Relaxed structures: monolayer ZrS2 on Rh(111)

The learned potential PET-MAD placed the sheet on the contact. DFT then relaxed the sheet and the contact's outer planes.

The sheet on a slab of the contact (Rh52S14Zr7), relaxed in r2SCAN+rVV10:
73
Lattice="-1.8391 9.556 0 -7.3562 -6.3707 0 0 0 25.4948" pbc="T T F"
Rh -5.8 -4.165 7.046
Rh -4.244 -1.96 7.046
Rh -6.932 -1.715 7.046
Rh 0 0 7.046
Rh -2.688 0.245 7.046
Rh -5.376 0.49 7.046
Rh -8.064 0.735 7.046
Rh -1.132 2.45 7.046
Rh -3.82 2.695 7.046
Rh -6.507 2.94 7.046
Rh -2.264 4.901 7.046
Rh -4.951 5.146 7.046
Rh -3.395 7.351 7.046
Rh -4.385 -3.512 9.18
Rh -7.073 -3.267 9.18
Rh -2.829 -1.307 9.18
Rh -5.517 -1.062 9.18
Rh -8.205 -0.817 9.18
Rh -1.273 0.898 9.18
Rh -3.961 1.144 9.18
Rh -6.649 1.389 9.18
Rh -2.405 3.349 9.18
Rh -5.093 3.594 9.18
Rh -7.781 3.839 9.18
Rh -3.537 5.799 9.18
Rh -1.98 8.004 9.18
Rh -7.215 -4.819 11.328
Rh -5.659 -2.614 11.328
Rh -1.415 -0.653 11.328
Rh -4.103 -0.408 11.328
Rh -6.79 -0.163 11.328
Rh -2.546 1.797 11.328
Rh -5.234 2.042 11.328
Rh -7.922 2.287 11.328
Rh -0.99 4.002 11.328
Rh -3.678 4.247 11.328
Rh -6.366 4.492 11.328
Rh -2.122 6.452 11.328
Rh -4.81 6.697 11.328
Rh -5.8 -4.177 13.476
Rh -4.234 -1.955 13.476
Rh -6.942 -1.709 13.476
Rh -2.706 0.254 13.543
Rh -5.334 0.473 13.511
Rh -8.08 0.72 13.512
Rh -1.138 2.495 13.511
Rh -6.491 2.951 13.542
Rh -9.175 3.178 13.512
Rh -2.263 4.88 13.543
Rh -4.987 5.118 13.511
Rh -3.4 7.372 13.51
Rh -3.82 2.695 13.75
S -1.636 1.272 15.339
S -6.145 1.517 15.339
S -3.677 5.301 15.34
S -1.981 8.004 15.521
S -5.79 -4.527 15.704
S -3.933 -1.771 15.704
S -7.25 -1.542 15.704
Zr -3.917 0.709 16.277
Zr -2.051 3.604 16.278
Zr -5.49 3.773 16.278
Zr -7.429 -5.826 17.22
Zr -7.556 0.527 17.221
Zr -3.829 7.016 17.224
Zr -5.658 -2.613 17.463
S -3.819 2.695 17.848
S -2.161 -0.32 18.283
S -7.261 2.768 18.282
S -2.035 5.639 18.283
S -7.739 -3.644 18.381
S -5.509 -0.296 18.381
S -5.565 5.655 18.382

The sheet on a slab of the contact (Rh65S14Zr7), relaxed in r2SCAN+rVV10:
86
Lattice="-1.8391 9.556 0 -7.3562 -6.3707 0 0 0 27.6864" pbc="T T F"
Rh -7.215 -4.819 7.037
Rh -5.659 -2.614 7.037
Rh -1.415 -0.653 7.037
Rh -4.103 -0.408 7.037
Rh -6.79 -0.163 7.037
Rh -2.546 1.797 7.037
Rh -5.234 2.042 7.037
Rh -7.922 2.287 7.037
Rh -0.99 4.002 7.037
Rh -3.678 4.247 7.037
Rh -6.366 4.492 7.037
Rh -2.122 6.452 7.037
Rh -4.81 6.697 7.037
Rh -5.8 -4.165 9.174
Rh -4.244 -1.96 9.174
Rh -6.932 -1.715 9.174
Rh 0 0 9.174
Rh -2.688 0.245 9.174
Rh -5.376 0.49 9.174
Rh -8.064 0.735 9.174
Rh -1.132 2.45 9.174
Rh -3.82 2.695 9.174
Rh -6.507 2.94 9.174
Rh -2.264 4.901 9.174
Rh -4.951 5.146 9.174
Rh -3.395 7.351 9.174
Rh -4.385 -3.512 11.335
Rh -7.073 -3.267 11.335
Rh -2.829 -1.307 11.335
Rh -5.517 -1.062 11.335
Rh -8.205 -0.817 11.335
Rh -1.273 0.898 11.335
Rh -3.961 1.144 11.335
Rh -6.649 1.389 11.335
Rh -2.405 3.349 11.335
Rh -5.093 3.594 11.335
Rh -7.781 3.839 11.335
Rh -3.537 5.799 11.335
Rh -1.98 8.004 11.335
Rh -7.215 -4.819 13.517
Rh -5.659 -2.614 13.517
Rh -1.415 -0.653 13.517
Rh -4.103 -0.408 13.517
Rh -6.79 -0.163 13.517
Rh -2.546 1.797 13.517
Rh -5.234 2.042 13.517
Rh -7.922 2.287 13.517
Rh -0.99 4.002 13.517
Rh -3.678 4.247 13.517
Rh -6.366 4.492 13.517
Rh -2.122 6.452 13.517
Rh -4.81 6.697 13.517
Rh -5.8 -4.18 15.664
Rh -4.231 -1.953 15.663
Rh -6.944 -1.708 15.664
Rh -2.706 0.258 15.717
Rh -5.331 0.468 15.688
Rh -8.077 0.719 15.681
Rh -1.134 2.5 15.687
Rh -6.487 2.95 15.717
Rh -9.174 3.182 15.681
Rh -2.265 4.879 15.716
Rh -4.993 5.119 15.687
Rh -3.403 7.371 15.684
Rh -3.819 2.695 15.963
S -1.625 1.265 17.516
S -6.159 1.511 17.516
S -3.676 5.307 17.514
S -1.979 8.005 17.733
S -5.787 -4.524 17.899
S -3.944 -1.771 17.898
S -7.249 -1.548 17.9
Zr -3.911 0.714 18.449
Zr -2.059 3.607 18.456
Zr -5.49 3.765 18.453
Zr -7.418 -5.83 19.415
Zr -7.564 0.516 19.416
Zr -3.834 7.027 19.407
Zr -5.659 -2.614 19.662
S -3.821 2.694 20.027
S -2.165 -0.311 20.468
S -7.251 2.763 20.473
S -2.048 5.633 20.471
S -7.745 -3.647 20.569
S -5.509 -0.29 20.567
S -5.559 5.652 20.565
